Relaxed surfaces of HfTi4Mn2 (R-3m)

Miller indices refer to the conventional cell with roughly a = 4.6 Å, c = 20.2 Å. A slab's termination, or an adsorbate's site, needn't be the most stable one. Unless it was free, the lattice is the bulk crystal's, which may come from another functional.

A (01-15) slab (8 Hf, 16 Mn and 32 Ti atoms), relaxed in r2SCAN:
56
Lattice="4.529 0 0 0 18.0706 0 0 0 25.5553" pbc="T T F"
Mn 0 8.781 7.543
Mn 2.264 17.816 7.543
Ti 0 1.883 8.076
Ti 2.264 10.918 8.076
Ti 2.264 4.006 8.543
Ti 0 13.042 8.543
Hf 0 6.02 8.728
Hf 2.264 15.056 8.728
Ti 2.264 8.1 9.029
Ti 0 17.136 9.029
Ti 2.264 1.434 9.403
Ti 0 10.469 9.403
Mn 0 3.581 9.802
Mn 2.264 12.616 9.802
Mn 2.264 5.775 10.186
Mn 0 14.811 10.186
Ti 0 8.163 10.706
Ti 2.264 17.198 10.706
Ti 0 1.192 10.999
Ti 2.264 10.227 10.999
Hf 2.264 3.42 11.441
Hf 0 12.455 11.441
Ti 0 5.484 11.725
Ti 2.264 14.519 11.725
Ti 2.264 7.459 11.947
Ti 0 16.494 11.947
Mn 2.264 0.935 12.572
Mn 0 9.971 12.572
Mn 0 2.947 12.983
Mn 2.264 11.982 12.983
Ti 2.264 5.459 13.609
Ti 0 14.494 13.609
Ti 0 7.434 13.83
Ti 2.264 16.469 13.83
Hf 0 0.463 14.114
Hf 2.264 9.498 14.114
Ti 2.264 2.69 14.557
Ti 0 11.726 14.557
Ti 0 4.754 14.849
Ti 2.264 13.79 14.849
Mn 2.264 7.142 15.369
Mn 0 16.178 15.369
Mn 2.264 0.301 15.754
Mn 0 9.337 15.754
Ti 0 2.448 16.152
Ti 2.264 11.483 16.152
Ti 2.264 4.817 16.526
Ti 0 13.852 16.526
Hf 0 6.897 16.827
Hf 2.264 15.932 16.827
Ti 2.264 8.911 17.012
Ti 0 17.947 17.012
Ti 2.264 1.999 17.479
Ti 0 11.035 17.479
Mn 0 4.137 18.013
Mn 2.264 13.172 18.013

A (10-17) slab (10 Hf, 20 Mn and 40 Ti atoms), relaxed in r2SCAN:
70
Lattice="4.529 0 0 0 22.1504 0 0 0 24.3728" pbc="T T F"
Ti 2.264 2.11 7.5
Ti 0 13.185 7.5
Mn 0 7.018 7.633
Mn 2.264 18.093 7.633
Mn 0 10.266 7.681
Mn 2.264 21.341 7.681
Ti 2.264 5.318 7.767
Ti 0 16.393 7.767
Hf 2.264 8.584 7.89
Hf 0 19.659 7.89
Ti 0 3.561 8.044
Ti 2.264 14.636 8.044
Ti 0 0.625 8.085
Ti 2.264 11.7 8.085
Ti 0 5.451 9.704
Ti 2.264 16.526 9.704
Ti 0 8.606 9.9
Mn 2.264 10.139 9.943
Ti 2.264 19.682 9.9
Mn 0 21.214 9.943
Mn 0 2.194 9.996
Mn 2.264 13.269 9.996
Hf 2.264 0.657 10.115
Ti 2.264 3.706 10.058
Hf 0 11.733 10.115
Ti 0 14.781 10.058
Ti 2.264 6.765 10.209
Ti 0 17.84 10.209
Ti 2.264 8.732 11.895
Ti 0 19.807 11.895
Mn 2.264 5.339 12.124
Mn 0 16.414 12.124
Ti 0 0.703 12.162
Mn 2.264 2.217 12.249
Hf 0 3.778 12.186
Ti 0 6.853 12.211
Ti 2.264 11.778 12.162
Mn 0 13.292 12.249
Hf 2.264 14.853 12.186
Ti 2.264 17.928 12.211
Ti 0 9.9 12.478
Ti 2.264 20.975 12.478
Ti 2.264 0.791 14.164
Ti 0 11.866 14.164
Ti 2.264 3.85 14.315
Hf 2.264 6.898 14.258
Ti 0 14.925 14.315
Hf 0 17.974 14.258
Mn 0 5.362 14.376
Mn 0 8.492 14.43
Mn 2.264 16.437 14.376
Mn 2.264 19.567 14.43
Ti 2.264 10.025 14.472
Ti 0 21.1 14.472
Ti 0 2.105 14.669
Ti 2.264 13.18 14.669
Ti 0 3.995 16.329
Ti 0 6.931 16.287
Ti 2.264 15.071 16.329
Ti 2.264 18.006 16.287
Hf 0 10.047 16.483
Hf 2.264 21.122 16.483
Ti 2.264 2.238 16.606
Ti 0 13.313 16.606
Mn 0 0.538 16.74
Mn 2.264 8.365 16.692
Mn 2.264 11.613 16.74
Mn 0 19.44 16.692
Ti 2.264 5.446 16.873
Ti 0 16.521 16.873
